Relaxed structures from a DFT study of these cases:
- solid Zr(C13H14)(OMe)(Me) (C13H14 has SMILES CC(C)(c1ccc[cH-]1)c1ccc[cH-]1); molecular crystal, 4 formula units per primitive cell
- gaseous Zr(C13H14)(OMe)(Me) (C13H14 has SMILES CC(C)(c1ccc[cH-]1)c1ccc[cH-]1); 4 formula units per primitive cell

They can include metastable forms, forms that only their symmetry keeps from distorting, and reference structures, such as a clean host or a free molecule. Many lattices were held, and may come from another functional.

The crystal (ZrC15H20O), relaxed in rev-vdW-DF2 with the lattice free:
{"group": "P2_1/c", "cell": {"a": 7.578, "b": 14.198, "c": 14.377, "beta": 119.93}, "sites": [["C", "4e", 0.0269, 0.2352, 0.1573], ["C", "4e", 0.0297, 0.1352, 0.1473], ["C", "4e", 0.1048, 0.5616, 0.8349], ["C", "4e", 0.1179, 0.6172, 0.0452], ["C", "4e", 0.1215, 0.1807, 0.962], ["C", "4e", 0.1719, 0.6022, 0.3958], ["C", "4e", 0.1771, 0.7355, 0.8793], ["C", "4e", 0.1846, 0.6472, 0.1524], ["C", "4e", 0.2569, 0.6345, 0.9114], ["C", "4e", 0.2805, 0.6293, 0.0236], ["C", "4e", 0.3006, 0.6815, 0.4145], ["C", "4e", 0.3886, 0.6776, 0.1979], ["C", "4e", 0.4476, 0.6684, 0.1186], ["C", "4e", 0.4605, 0.6207, 0.9144], ["C", "4e", 0.498, 0.5354, 0.6764], ["H", "4e", 0.0347, 0.0918, 0.5112], ["H", "4e", 0.0444, 0.0662, 0.67], ["H", "4e", 0.0823, 0.5712, 0.7536], ["H", "4e", 0.0953, 0.6458, 0.1927], ["H", "4e", 0.1139, 0.1975, 0.8851], ["H", "4e", 0.1589, 0.2187, 0.6858], ["H", "4e", 0.1593, 0.1052, 0.9801], ["H", "4e", 0.1639, 0.0922, 0.1695], ["H", "4e", 0.1642, 0.0101, 0.3622], ["H", "4e", 0.2215, 0.5292, 0.414], ["H", "4e", 0.2457, 0.2219, 0.0262], ["H", "4e", 0.3611, 0.0617, 0.8197], ["H", "4e", 0.405, 0.1885, 0.3714], ["H", "4e", 0.4197, 0.1676, 0.5275], ["H", "4e", 0.4403, 0.6345, 0.8342], ["H", "4e", 0.4423, 0.0254, 0.1209], ["H", "4e", 0.4636, 0.0102, 0.743], ["H", "4e", 0.4659, 0.6789, 0.4509], ["H", "4e", 0.4828, 0.7052, 0.2786], ["H", "4e", 0.4864, 0.0475, 0.5634], ["O", "4e", 0.3503, 0.6069, 0.6418], ["Zr", "4e", 0.1827, 0.7066, 0.5441]]}

A free molecule (15 C, 20 H, 1 O and 1 Zr atoms), relaxed in rev-vdW-DF2:
37
pbc="F F F"
H -3.31 -1.766 2.448
H -2.351 -3.247 2.747
H -3.083 -2.968 1.137
H -1.809 1.899 -1.927
H -0.794 3.357 -1.991
H -0.687 2.128 -3.286
H 1.798 2.005 -2.961
H 2.507 1.685 -1.363
H 1.689 3.234 -1.667
H 2.771 -1.164 1.359
H 1.738 -1.468 2.778
H 1.854 -2.687 1.48
H 1.049 1.042 3.245
H -1.625 1.09 2.9
H 1.41 -3.061 -1.092
H -1.27 -2.936 -1.363
H 2.21 1.489 0.869
H -2.118 1.568 0.299
H 2.392 -0.572 -1.305
H -1.948 -0.36 -1.742
O -1.425 -1.813 1.594
C -2.591 -2.474 1.996
C -0.814 2.276 -2.202
C 1.658 2.154 -1.879
C 0.312 1.57 -1.438
C 1.814 -1.602 1.684
C 0.524 1.228 2.312
C -0.874 1.26 2.132
C 0.823 -2.164 -1.275
C -0.577 -2.099 -1.423
C 1.138 1.482 1.051
C -1.132 1.505 0.754
C 1.343 -0.843 -1.404
C -0.934 -0.735 -1.617
C 0.12 1.675 0.079
C 0.263 0.051 -1.637
Zr -0.068 -0.739 0.71

A free molecule (15 C, 20 H, 1 O and 1 Zr atoms), relaxed in rev-vdW-DF2:
37
pbc="F F F"
H -3.029 -3.028 1.21
H -3.179 -1.821 2.527
H -2.221 -3.312 2.782
H -0.941 3.338 -1.948
H -0.792 2.134 -3.262
H -1.894 1.839 -1.9
H 1.699 2.107 -2.954
H 2.431 1.793 -1.366
H 1.549 3.311 -1.641
H 2.828 -1.084 1.313
H 1.818 -1.439 2.738
H 1.967 -2.639 1.427
H 1.029 1.03 3.243
H -1.648 0.979 2.914
H 1.527 -2.996 -1.152
H -1.158 -2.976 -1.403
H 2.156 1.552 0.865
H -2.175 1.468 0.322
H 2.407 -0.468 -1.34
H -1.941 -0.425 -1.745
O -1.339 -1.89 1.58
C -2.49 -2.538 2.042
C -0.918 2.261 -2.175
C 1.56 2.234 -1.87
C 0.241 1.59 -1.429
C 1.89 -1.559 1.643
C 0.491 1.207 2.315
C -0.908 1.187 2.144
C 0.903 -2.122 -1.319
C -0.499 -2.111 -1.457
C 1.086 1.5 1.054
C -1.184 1.439 0.77
C 1.369 -0.78 -1.435
C -0.912 -0.76 -1.63
C 0.056 1.666 0.09
C 0.253 0.073 -1.648
Zr -0.031 -0.76 0.692
